Relaxed point defects in Ag8Ir8O27 (R3m)

Each is one defect in a periodic cell, named by the atoms that it adds and removes. Nearby atoms may have rearranged, and its site needn't be the most stable one. Unless it was free, the lattice is the bulk crystal's, which may come from another functional.

One O vacancy (Ag24Ir24O80, net moment 2.3 μB), relaxed in r2SCAN:
128
Lattice="10.6887 -6.1711 0 -10.6887 -6.1711 0 7.1258 4.1141 -11.6357" pbc="T T T"
Ag 1.78 -5.141 -11.601
Ag 5.354 -5.139 -11.604
Ag 7.126 -2.059 -11.601
Ag 14.251 -2.067 -11.605
Ag 5.335 1.032 -11.605
Ag 8.915 1.035 -11.604
O -0.005 -0.003 -11.148
O 3.567 -6.173 -10.942
O 7.126 0.005 -10.942
O 7.144 -6.61 -10.597
O -2.152 -2.85 -10.597
O 2.151 -2.855 -10.592
O 4.962 -2.866 -10.59
O 9.292 -2.881 -10.592
O 12.078 -2.886 -10.593
O 3.54 -0.439 -10.593
O 10.688 -0.441 -10.59
O 5.725 3.306 -10.6
O -1.401 -4.913 -9.112
O 1.402 -4.913 -9.107
O 5.734 -4.928 -9.112
O 8.564 -4.944 -9.13
O 0 -2.454 -9.13
O 7.135 -2.501 -9.107
O 14.242 -2.504 -9.118
O 2.12 1.224 -9.128
O 4.953 1.244 -9.118
Ag 3.564 -6.172 -8.794
Ag -0.001 -0.001 -8.842
Ag 7.126 0.002 -8.794
Ir 0 -6.167 -8.713
Ir 7.144 -6.179 -8.716
Ir -1.779 -3.066 -8.716
Ir 1.779 -3.066 -8.71
Ir 5.348 -3.087 -8.713
Ir 8.923 -3.097 -8.71
Ir 12.454 -3.098 -8.713
Ir 3.544 -0.008 -8.713
Ir 5.34 3.083 -8.722
O 5.733 -7.423 -8.305
O -3.562 -3.666 -8.305
O 3.562 -3.665 -8.295
O 10.688 -3.749 -8.263
O 9.296 -1.254 -8.295
O 12.085 -1.254 -8.301
O -2.097 -1.211 -8.268
O 2.098 -1.212 -8.263
O 4.956 -1.25 -8.301
O 0.005 -5.774 -6.808
O 7.118 -5.792 -6.816
O -5.685 -3.282 -6.815
O -1.457 -3.282 -6.816
O 1.454 -3.276 -6.808
O 5.691 -3.279 -6.808
O 8.579 -3.274 -6.808
O 12.804 -3.271 -6.816
O 3.57 0.382 -6.816
O 3.565 -6.171 -6.732
O 7.126 0.002 -6.732
Ag -1.787 -7.184 -5.832
Ag 1.789 -7.18 -5.838
Ag 5.332 -7.202 -5.839
Ag -3.572 -4.124 -5.839
Ir -0.002 -4.095 -5.812
Ag 3.574 -4.127 -5.832
Ir 7.141 -4.125 -5.812
Ag 5.365 -1.031 -5.838
Ir 3.549 2.049 -5.82
Ag 10.691 -3.331 -5.542
Ag -2.442 -1.41 -5.543
Ag 2.461 -1.418 -5.542
O 3.548 -8.652 -4.808
O 8.538 -4.957 -4.805
O -5.718 -4.943 -4.808
O -1.42 -4.921 -4.8
O 1.422 -4.906 -4.797
O 5.717 -4.94 -4.8
O -0.024 -2.47 -4.805
O 7.15 -2.487 -4.797
O 2.139 1.235 -4.816
O -4.993 -7.004 -3.399
O -2.133 -6.992 -3.39
O 2.127 -6.993 -3.399
O 4.994 -7 -3.398
O -3.566 -4.517 -3.398
O 3.567 -4.522 -3.39
O 10.686 -4.505 -3.403
O -1.444 -0.834 -3.384
O 1.442 -0.835 -3.403
Ag -0.006 -8.214 -2.906
Ir 3.557 -8.226 -2.929
Ir -5.346 -5.148 -2.929
Ir -1.783 -5.136 -2.917
Ir 1.781 -5.138 -2.918
Ir 5.349 -5.148 -2.917
Ir 8.909 -5.143 -2.936
Ag -3.567 -2.06 -2.906
Ir 0.001 -2.055 -2.936
Ag 3.572 -2.069 -2.906
Ir 7.13 -2.06 -2.918
Ir 1.776 1.026 -2.948
O 2.142 -9.47 -2.51
O -7.13 -5.752 -2.51
O 7.13 -5.75 -2.493
O -0.001 -5.731 -2.485
O -5.725 -3.305 -2.494
O -1.415 -3.292 -2.493
O 1.419 -3.291 -2.501
O 5.725 -3.307 -2.485
O 8.548 -3.297 -2.501
O 3.557 -7.78 -1.056
O -9.296 -5.367 -1.069
O -4.959 -5.372 -1.056
O 9.295 -5.358 -1.056
O 0.007 -1.614 -1.056
O -3.557 -7.788 -1.044
O -2.164 -5.358 -1.04
O 2.165 -5.358 -1.044
O 4.967 -5.366 -1.04
O -0.007 -8.216 -0.58
O -3.563 -2.057 -0.58
O 3.569 -2.069 -0.58
Ag 1.773 -9.253 -0.034
Ag -7.127 -6.181 -0.034
Ir -3.563 -6.173 -0.004
Ir 3.562 -6.17 -0.004
Ag -5.344 -3.086 -0.032
Ir 0.001 0 -0.016
